Relaxed crystal structures

KIn3Br4 (Pm-3m), relaxed in r2SCAN+rVV10:
{"group": "Pm-3m", "cell": {"a": 6.544}, "sites": [["K", "1a", 0, 0, 0], ["In", "3c", 0, 0.5, 0.5], ["Br", "1b", 0.5, 0.5, 0.5], ["Br", "3d", 0.5, 0, 0]]}

KIn3Br4 (R3m), relaxed in r2SCAN+rVV10:
{"group": "R3m", "cell": {"a": 8.361, "c": 12.923}, "sites": [["K", "3a", 0, 0, 0.005], ["In", "9b", 0.1445, -0.1445, 0.3767], ["Br", "3a", 0, 0, 0.5944], ["Br", "9b", -0.1679, 0.1679, 0.1705]]}

KTl3Br4 (Pm-3m), relaxed in r2SCAN+rVV10:
{"group": "Pm-3m", "cell": {"a": 6.587}, "sites": [["K", "1a", 0, 0, 0], ["Tl", "3c", 0, 0.5, 0.5], ["Br", "1b", 0.5, 0.5, 0.5], ["Br", "3d", 0.5, 0, 0]]}

K3InBr4 (Pm-3m), relaxed in r2SCAN+rVV10:
{"group": "Pm-3m", "cell": {"a": 6.539}, "sites": [["In", "1a", 0, 0, 0], ["K", "3c", 0, 0.5, 0.5], ["Br", "1b", 0.5, 0.5, 0.5], ["Br", "3d", 0.5, 0, 0]]}

K3InBr4 (R3m), relaxed in r2SCAN+rVV10:
{"group": "R3m", "cell": {"a": 9.378, "c": 10.967}, "sites": [["In", "3a", 0, 0, -0.03], ["K", "9b", 0.1651, -0.1651, 0.326], ["Br", "3a", 0, 0, 0.4962], ["Br", "9b", -0.1497, 0.1497, 0.14]]}

K3InBr4 (I4/mmm), relaxed in r2SCAN+rVV10:
{"group": "I4/mmm", "cell": {"a": 6.537, "c": 13.107}, "sites": [["In", "2a", 0, 0, 0], ["K", "2b", 0, 0, 0.5], ["K", "4d", 0, 0.5, 0.25], ["Br", "4c", 0, 0.5, 0], ["Br", "4e", 0, 0, 0.252]]}

KIn2Br3 (Cmcm), relaxed in r2SCAN+rVV10:
{"group": "Cmcm", "cell": {"a": 4.435, "b": 37.658, "c": 4.696}, "sites": [["In", "4c", 0, 0.1263, 0.25], ["In", "4c", 0, 0.4661, 0.25], ["K", "4c", 0, 0.7938, 0.25], ["Br", "4c", 0, 0.0475, 0.25], ["Br", "4c", 0, 0.3863, 0.25], ["Br", "4c", 0, 0.7075, 0.25]]}

K3InBr4 (Fmm2), relaxed in r2SCAN+rVV10:
{"group": "Fmm2", "cell": {"a": 13.056, "b": 9.398, "c": 9.114}, "sites": [["In", "4a", 0, 0, -0.034], ["K", "4a", 0, 0, 0.4837], ["K", "8b", 0.25, 0.25, 0.2391], ["Br", "8c", 0, 0.2239, 0.2073], ["Br", "8d", 0.2523, 0, -0.01]]}
